Relaxed crystal structures

Re4Si7 (P-4c2), relaxed in r2SCAN:
{"group": "P-4c2", "cell": {"a": 5.78, "c": 18.069}, "sites": [["Re", "2c", 0, 0, 0], ["Re", "2a", 0, 0, 0.25], ["Re", "4i", 0, 0.5, 0.9353], ["Re", "4h", 0.5, 0.5, 0.1308], ["Re", "4i", 0, 0.5, 0.1931], ["Si", "8j", 0.1498, 0.1881, 0.1163], ["Si", "8j", 0.3323, 0.8483, 0.1842], ["Si", "4e", 0.3431, 0.3431, 0.25], ["Si", "8j", 0.348, 0.2252, 0.9591]]}

Re4Ge2Si5 (P-4c2), relaxed in r2SCAN:
{"group": "P-4c2", "cell": {"a": 5.829, "c": 18.268}, "sites": [["Re", "2c", 0, 0, 0], ["Re", "2a", 0, 0, 0.25], ["Re", "4i", 0, 0.5, 0.9316], ["Re", "4h", 0.5, 0.5, 0.1337], ["Re", "4i", 0, 0.5, 0.1937], ["Si", "8j", 0.1503, 0.1831, 0.1183], ["Si", "8j", 0.3341, 0.8483, 0.1858], ["Si", "4e", 0.343, 0.343, 0.25], ["Ge", "8j", 0.3515, 0.2232, 0.9588]]}

Ir3Si5 (P-4n2), relaxed in PBEsol:
{"group": "P-4n2", "cell": {"a": 5.9, "c": 13.062}, "sites": [["Ir", "2a", 0, 0, 0], ["Ir", "2d", 0, 0.5, 0.75], ["Ir", "4h", 0, 0.5, 0.0914], ["Ir", "4e", 0, 0, 0.3197], ["Si", "4f", 0.1577, 0.3423, 0.25], ["Si", "8i", 0.3567, 0.2004, 0.0633], ["Si", "8i", 0.1499, 0.1788, 0.8442]]}

ReIrSi3 (Pbcn), relaxed in r2SCAN:
{"group": "Pbcn", "cell": {"a": 11.205, "b": 8.971, "c": 5.66}, "sites": [["Re", "8d", 0.2468, 0.1877, 0.245], ["Ir", "4c", 0, 0.5835, 0.25], ["Ir", "4c", 0, 0.0442, 0.25], ["Si", "8d", 0.4224, 0.2902, 0.4565], ["Si", "8d", 0.3202, 0.4339, 0.099], ["Si", "8d", 0.1477, 0.4182, 0.4005]]}

ReRu2IrSi6 (Pbcn), relaxed in r2SCAN:
{"group": "Pbcn", "cell": {"a": 11.067, "b": 9.077, "c": 5.588}, "sites": [["Ru", "8d", 0.2417, 0.1861, 0.2442], ["Re", "4c", 0, 0.5742, 0.25], ["Ir", "4c", 0, 0.0317, 0.25], ["Si", "8d", 0.4247, 0.2931, 0.4454], ["Si", "8d", 0.3064, 0.4376, 0.1057], ["Si", "8d", 0.1206, 0.3793, 0.399]]}

ReRhSi3 (Pbcn), relaxed in PBEsol:
{"group": "Pbcn", "cell": {"a": 11.114, "b": 8.934, "c": 5.637}, "sites": [["Re", "8d", 0.2477, 0.1877, 0.2435], ["Rh", "4c", 0, 0.5812, 0.25], ["Rh", "4c", 0, 0.0487, 0.25], ["Si", "8d", 0.4233, 0.286, 0.4602], ["Si", "8d", 0.3233, 0.4341, 0.0956], ["Si", "8d", 0.1484, 0.4192, 0.398]]}

ReIrGeSi2 (Pbcn), relaxed in r2SCAN:
{"group": "Pbcn", "cell": {"a": 11.293, "b": 9.088, "c": 5.72}, "sites": [["Re", "8d", 0.2452, 0.1874, 0.2412], ["Ir", "4c", 0, 0.5941, 0.25], ["Ir", "4c", 0, 0.0411, 0.25], ["Si", "8d", 0.4196, 0.2973, 0.4492], ["Si", "8d", 0.3195, 0.4343, 0.0936], ["Ge", "8d", 0.1409, 0.4124, 0.3945]]}

MnIrSi3 (Pbcn), relaxed in PBEsol:
{"group": "Pbcn", "cell": {"a": 10.945, "b": 8.692, "c": 5.461}, "sites": [["Mn", "8d", 0.2476, 0.1877, 0.2381], ["Ir", "4c", 0, 0.5743, 0.25], ["Ir", "4c", 0, 0.0463, 0.25], ["Si", "8d", 0.4147, 0.282, 0.4602], ["Si", "8d", 0.3186, 0.4293, 0.0866], ["Si", "8d", 0.1486, 0.403, 0.3996]]}

TcIrSi3 (Pbcn), relaxed in PBEsol:
{"group": "Pbcn", "cell": {"a": 11.123, "b": 8.959, "c": 5.61}, "sites": [["Tc", "8d", 0.2473, 0.1871, 0.2437], ["Ir", "4c", 0, 0.5797, 0.25], ["Ir", "4c", 0, 0.0466, 0.25], ["Si", "8d", 0.4227, 0.2853, 0.4607], ["Si", "8d", 0.3216, 0.4324, 0.0965], ["Si", "8d", 0.1476, 0.4148, 0.3992]]}

TcIrSi3 (Pbcn), relaxed in r2SCAN:
{"group": "Pbcn", "cell": {"a": 11.162, "b": 8.977, "c": 5.628}, "sites": [["Tc", "8d", 0.2469, 0.1874, 0.245], ["Ir", "4c", 0, 0.5816, 0.25], ["Ir", "4c", 0, 0.0452, 0.25], ["Si", "8d", 0.4221, 0.2883, 0.4579], ["Si", "8d", 0.3206, 0.4329, 0.0981], ["Si", "8d", 0.148, 0.4169, 0.4013]]}

TcIrSi3 (Pna21), relaxed in r2SCAN:
{"group": "Pna2_1", "cell": {"a": 5.63, "b": 8.912, "c": 11.167}, "sites": [["Tc", "4a", 0.266, 0.9325, 0.755], ["Tc", "4a", 0.2397, 0.7982, 0.0051], ["Ir", "4a", 0.2311, 0.9405, 0.2528], ["Ir", "4a", 0.2432, 0.3223, 0.0024], ["Si", "4a", 0.4402, 0.0487, 0.431], ["Si", "4a", 0.0801, 0.0537, 0.5839], ["Si", "4a", 0.0773, 0.1883, 0.3329], ["Si", "4a", 0.4161, 0.1868, 0.6893], ["Si", "4a", 0.3887, 0.169, 0.1551], ["Si", "4a", 0.1105, 0.1053, 0.8996]]}

TcIrSi3 (P-4c2), relaxed in r2SCAN:
{"group": "P-4c2", "cell": {"a": 5.627, "c": 8.902}, "sites": [["Tc", "4i", 0, 0.5, 0.1306], ["Ir", "2c", 0, 0, 0], ["Ir", "2b", 0.5, 0.5, 0.25], ["Si", "4e", 0.1746, 0.1746, 0.25], ["Si", "8j", 0.3583, 0.1938, 0.5973]]}
